Relaxed surfaces of Ag2CdGeS4 (Pna21)

Miller indices refer to the conventional cell with roughly a = 13.8 Å, b = 8.0 Å, c = 6.6 Å. A slab's termination, or an adsorbate's site, needn't be the most stable one. Unless it was free, the lattice is the bulk crystal's, which may come from another functional.

A (100) slab with H added as an adsorbate (8 Ag, 4 Cd, 4 Ge, 1 H and 16 S atoms), relaxed in RPBE with the first 22 atoms held:
33
Lattice="6.7804 0 0 0 8.278 0 0 0 26.1015" pbc="T T F"
S 6.134 0.36 5.72
S 6.046 4.05 5.894
Ag 3.904 8.119 6.568
Cd 3.668 4.099 6.669
S 2.281 2.004 6.785
Ge 6.768 2.143 6.92
Ag 6.586 6.426 6.943
S 2.524 6.24 7.476
Ag 3.419 1.963 9.14
S 6.033 2.037 9.104
S 5.637 6.187 9.511
Ge 3.368 6.176 9.606
Cd 0.013 4.091 10.485
Ag 0.045 8.26 10.535
S 2.634 4.255 10.562
S 2.645 8.088 10.6
S 6.025 0.116 13.039
S 6.035 3.949 13.002
Ag 3.435 4.121 13.067
Cd 3.403 8.23 13.116
Ge 6.759 2.037 13.995
S 2.247 2.048 14.091
Ag 0.083 6.122 14.49
S 2.644 6.18 14.531
Ag 3.495 1.453 16.221
S 5.988 2.083 16.178
Ge 3.376 6.255 16.84
S 5.747 6.163 16.871
Cd 0.353 8.244 17.075
Ag 0.375 4.067 17.262
H 3.279 3.481 17.768
S 2.671 8.193 18.002
S 2.543 4.433 18.396

A (100) slab with H added as an adsorbate (8 Ag, 4 Cd, 4 Ge, 1 H and 16 S atoms), relaxed in RPBE with the first 22 atoms held:
33
Lattice="6.7804 0 0 0 8.278 0 0 0 26.1015" pbc="T T F"
S 6.134 0.36 5.72
S 6.046 4.05 5.894
Ag 3.904 8.119 6.568
Cd 3.668 4.099 6.669
S 2.281 2.004 6.785
Ge 6.768 2.143 6.92
Ag 6.586 6.426 6.943
S 2.524 6.24 7.476
Ag 3.419 1.963 9.14
S 6.033 2.037 9.104
S 5.637 6.187 9.511
Ge 3.368 6.176 9.606
Cd 0.013 4.091 10.485
Ag 0.045 8.26 10.535
S 2.634 4.255 10.562
S 2.645 8.088 10.6
S 6.025 0.116 13.039
S 6.035 3.949 13.002
Ag 3.435 4.121 13.067
Cd 3.403 8.23 13.116
Ge 6.759 2.037 13.995
S 2.247 2.048 14.091
Ag 0.069 6.16 14.488
S 2.652 6.195 14.54
S 5.936 2.084 16.134
Ag 3.39 1.668 16.427
Ge 3.341 6.266 16.812
S 5.701 6.286 16.878
Cd 0.365 0.064 17.077
Ag 0.204 4.2 17.129
S 2.632 3.899 17.607
S 2.648 8.174 18.022
H 2.791 4.054 18.946

A (100) slab (8 Ag, 4 Cd, 4 Ge and 16 S atoms), relaxed in RPBE with the first 22 atoms held:
32
Lattice="6.7804 0 0 0 8.278 0 0 0 26.1015" pbc="T T F"
S 6.134 0.36 5.72
S 6.046 4.05 5.894
Ag 3.904 8.119 6.568
Cd 3.668 4.099 6.669
S 2.281 2.004 6.785
Ge 6.768 2.143 6.92
Ag 6.586 6.426 6.943
S 2.524 6.24 7.476
Ag 3.419 1.963 9.14
S 6.033 2.037 9.104
S 5.637 6.187 9.511
Ge 3.368 6.176 9.606
Cd 0.013 4.091 10.485
Ag 0.045 8.26 10.535
S 2.634 4.255 10.562
S 2.645 8.088 10.6
S 6.025 0.116 13.039
S 6.035 3.949 13.002
Ag 3.435 4.121 13.067
Cd 3.403 8.23 13.116
Ge 6.759 2.037 13.995
S 2.247 2.048 14.091
Ag 0.037 6.099 14.483
S 2.646 6.176 14.503
S 5.912 2.098 16.125
Ag 3.187 2.304 16.649
Ge 3.375 6.284 16.689
S 5.667 6.142 16.83
Cd 0.276 8.237 16.924
Ag 0.519 3.962 17.036
S 2.652 8.193 17.707
S 2.737 4.505 17.894

A (210) slab (16 Ag, 8 Cd, 8 Ge and 32 S atoms), relaxed in RPBE with the first 24 atoms held:
64
Lattice="6.7804 0 0 0 21.7847 0 0 0 24.1417" pbc="T T F"
S 6.078 9.071 10.162
S 6.047 20.039 10.244
Ag 3.498 9.225 10.309
Cd 3.437 20.179 10.418
S 2.657 3.013 11.047
S 2.688 13.814 10.985
Ag 0.107 13.982 11.114
Cd 0.047 3.207 11.159
S 6.034 16.451 11.343
S 6.034 5.66 11.43
Ag 3.415 16.338 11.476
Ag 3.415 5.546 11.561
Ag 0.025 9.947 12.58
S 2.644 9.834 12.712
Ag 0.025 20.94 12.666
S 2.644 20.828 12.799
Ag 3.498 1.511 13.028
Cd 3.437 12.286 12.983
S 6.047 12.48 13.095
S 6.078 1.68 13.157
Cd 0.047 17.099 13.724
Ag 0.107 6.269 13.833
S 2.657 17.24 13.898
S 2.688 6.423 13.979
S 2.822 14.257 7.197
S 2.717 3.457 7.265
Ag 0.782 15.468 7.62
Ag 0.323 4.032 7.71
S 6.038 6.351 7.677
S 6.054 17.364 7.741
Cd 3.675 5.591 8.136
Ag 3.757 16.435 8.089
S 2.766 0.101 8.536
S 2.762 10.897 8.502
Cd 0.315 11.075 8.917
Ge 3.452 13.018 8.949
S 5.738 13.141 8.87
Ag 0.32 0.125 8.958
Ge 3.4 2.177 9.038
S 5.707 2.254 8.989
Ge 0.024 6.961 9.722
S 2.295 7.035 9.701
S 2.314 17.959 9.709
Ge 0.027 17.936 9.766
Ge 3.414 8.532 14.419
S 5.685 8.458 14.441
Ge 3.417 19.342 14.376
S 5.705 19.319 14.433
Ge 0.01 13.317 15.104
Ge 0.062 2.476 15.193
Cd 3.705 4.418 15.225
S 2.317 13.24 15.153
Ag 3.71 15.369 15.183
S 2.348 2.353 15.272
S 6.152 4.596 15.64
S 6.157 15.392 15.606
Cd 0.284 9.903 16.006
Ag 0.367 20.844 16.052
Ag 3.713 11.462 16.432
S 2.663 19.914 16.401
Ag 4.172 0.025 16.522
S 2.648 9.143 16.465
S 6.212 1.237 16.944
S 6.107 12.037 16.877

A (210) slab with H added as an adsorbate (16 Ag, 8 Cd, 8 Ge, 1 H and 32 S atoms), relaxed in RPBE with the first 40 atoms held:
65
Lattice="6.7804 0 0 0 21.7847 0 0 0 24.1417" pbc="T T F"
S 2.822 14.257 5.947
S 2.717 3.457 6.015
S 6.038 6.351 6.427
Ag 0.782 15.468 6.37
Ag 0.323 4.032 6.46
S 6.054 17.364 6.491
Ag 3.757 16.435 6.839
Cd 3.675 5.591 6.886
S 2.766 0.101 7.286
S 2.762 10.897 7.252
S 5.738 13.141 7.62
Ag 0.32 0.125 7.708
S 5.707 2.254 7.739
Cd 0.315 11.075 7.667
Ge 3.452 13.018 7.699
Ge 3.4 2.177 7.788
Ge 0.024 6.961 8.472
S 2.295 7.035 8.451
Ge 0.027 17.936 8.516
S 2.314 17.959 8.459
S 6.078 9.071 8.912
S 6.047 20.039 8.994
Ag 3.498 9.225 9.059
Cd 3.437 20.179 9.168
S 2.688 13.814 9.735
S 2.657 3.013 9.797
Cd 0.047 3.207 9.909
Ag 0.107 13.982 9.864
S 6.034 16.451 10.093
S 6.034 5.66 10.18
Ag 3.415 16.338 10.226
Ag 3.415 5.546 10.311
Ag 0.025 9.947 11.33
Ag 0.025 20.94 11.416
S 2.644 9.834 11.462
S 2.644 20.828 11.549
Cd 3.437 12.286 11.733
Ag 3.498 1.511 11.778
S 6.047 12.48 11.845
S 6.078 1.68 11.907
Cd 0.058 16.886 12.474
Ag 0.068 6.13 12.598
S 2.631 6.419 12.63
S 2.628 17.136 12.607
Ge 3.415 19.253 13.016
S 5.722 19.164 13.106
S 5.694 8.397 13.158
Ge 3.414 8.515 13.155
Cd 3.687 4.528 13.923
Ge 0.009 13.24 13.879
S 2.315 13.174 13.942
Ag 3.71 15.284 13.904
S 2.335 2.405 14.024
Ge 0.017 2.453 13.974
S 6.143 15.323 14.411
S 6.127 4.56 14.467
Ag 6.311 20.867 14.678
Cd 0.272 9.806 14.76
S 2.554 20.131 15.115
Ag 3.777 0.616 15.21
S 2.645 9.066 15.226
Ag 3.696 11.382 15.216
S 6.098 11.953 15.639
S 6.165 1.22 15.758
H 3.289 19.296 15.894

A (210) slab with H added as an adsorbate (16 Ag, 8 Cd, 8 Ge, 1 H and 32 S atoms), relaxed in RPBE with the first 40 atoms held:
65
Lattice="6.7804 0 0 0 21.7847 0 0 0 24.1417" pbc="T T F"
S 2.822 14.257 5.947
S 2.717 3.457 6.015
S 6.038 6.351 6.427
Ag 0.782 15.468 6.37
Ag 0.323 4.032 6.46
S 6.054 17.364 6.491
Ag 3.757 16.435 6.839
Cd 3.675 5.591 6.886
S 2.766 0.101 7.286
S 2.762 10.897 7.252
S 5.738 13.141 7.62
Ag 0.32 0.125 7.708
S 5.707 2.254 7.739
Cd 0.315 11.075 7.667
Ge 3.452 13.018 7.699
Ge 3.4 2.177 7.788
Ge 0.024 6.961 8.472
S 2.295 7.035 8.451
Ge 0.027 17.936 8.516
S 2.314 17.959 8.459
S 6.078 9.071 8.912
S 6.047 20.039 8.994
Ag 3.498 9.225 9.059
Cd 3.437 20.179 9.168
S 2.688 13.814 9.735
S 2.657 3.013 9.797
Cd 0.047 3.207 9.909
Ag 0.107 13.982 9.864
S 6.034 16.451 10.093
S 6.034 5.66 10.18
Ag 3.415 16.338 10.226
Ag 3.415 5.546 10.311
Ag 0.025 9.947 11.33
Ag 0.025 20.94 11.416
S 2.644 9.834 11.462
S 2.644 20.828 11.549
Cd 3.437 12.286 11.733
Ag 3.498 1.511 11.778
S 6.047 12.48 11.845
S 6.078 1.68 11.907
Cd 6.77 17.081 12.468
S 2.605 17.246 12.544
Ag 0.054 6.093 12.639
S 2.636 6.431 12.646
Ge 3.395 19.308 13.103
S 5.687 8.391 13.167
Ge 3.412 8.531 13.159
S 5.678 19.32 13.156
Ge 0.002 13.307 13.854
S 2.311 13.25 13.907
Ag 3.681 15.395 13.853
Ge 0.058 2.482 13.953
Cd 3.779 4.631 13.988
S 2.41 2.509 14.088
S 6.12 15.387 14.351
S 6.182 4.592 14.614
Cd 0.262 9.873 14.716
Ag 0.384 20.485 14.928
Ag 3.074 0.366 15.057
S 2.635 9.125 15.207
Ag 3.689 11.452 15.174
S 2.733 19.741 15.219
S 5.859 0.825 15.512
S 6.095 12.01 15.612
H 6.394 1.379 16.629

A (210) slab (16 Ag, 8 Cd, 8 Ge and 32 S atoms), relaxed in RPBE with the first 40 atoms held:
64
Lattice="6.7804 0 0 0 21.7847 0 0 0 24.1417" pbc="T T F"
S 2.822 14.257 5.947
S 2.717 3.457 6.015
S 6.038 6.351 6.427
Ag 0.782 15.468 6.37
Ag 0.323 4.032 6.46
S 6.054 17.364 6.491
Ag 3.757 16.435 6.839
Cd 3.675 5.591 6.886
S 2.766 0.101 7.286
S 2.762 10.897 7.252
S 5.738 13.141 7.62
Ag 0.32 0.125 7.708
S 5.707 2.254 7.739
Cd 0.315 11.075 7.667
Ge 3.452 13.018 7.699
Ge 3.4 2.177 7.788
Ge 0.024 6.961 8.472
S 2.295 7.035 8.451
Ge 0.027 17.936 8.516
S 2.314 17.959 8.459
S 6.078 9.071 8.912
S 6.047 20.039 8.994
Ag 3.498 9.225 9.059
Cd 3.437 20.179 9.168
S 2.688 13.814 9.735
S 2.657 3.013 9.797
Cd 0.047 3.207 9.909
Ag 0.107 13.982 9.864
S 6.034 16.451 10.093
S 6.034 5.66 10.18
Ag 3.415 16.338 10.226
Ag 3.415 5.546 10.311
Ag 0.025 9.947 11.33
Ag 0.025 20.94 11.416
S 2.644 9.834 11.462
S 2.644 20.828 11.549
Cd 3.437 12.286 11.733
Ag 3.498 1.511 11.778
S 6.047 12.48 11.845
S 6.078 1.68 11.907
S 2.596 17.246 12.522
Cd 6.757 17.157 12.469
Ag 0.078 6.132 12.599
S 2.645 6.436 12.636
Ge 3.446 19.296 13.053
S 5.681 8.407 13.168
Ge 3.414 8.524 13.15
S 5.696 19.361 13.169
Ge 0.005 13.327 13.848
Ag 3.691 15.417 13.835
Ge 0.057 2.478 13.931
Cd 3.663 4.463 13.899
S 2.312 13.259 13.899
S 2.333 2.379 14.006
S 6.127 15.399 14.337
S 6.101 4.569 14.434
Cd 0.269 9.897 14.706
S 2.634 9.127 15.19
Ag 3.695 11.459 15.152
S 2.841 19.692 15.203
Ag 1.063 21.285 15.328
Ag 4.48 21.473 15.369
S 6.098 12.024 15.606
S 6.252 1.264 15.746
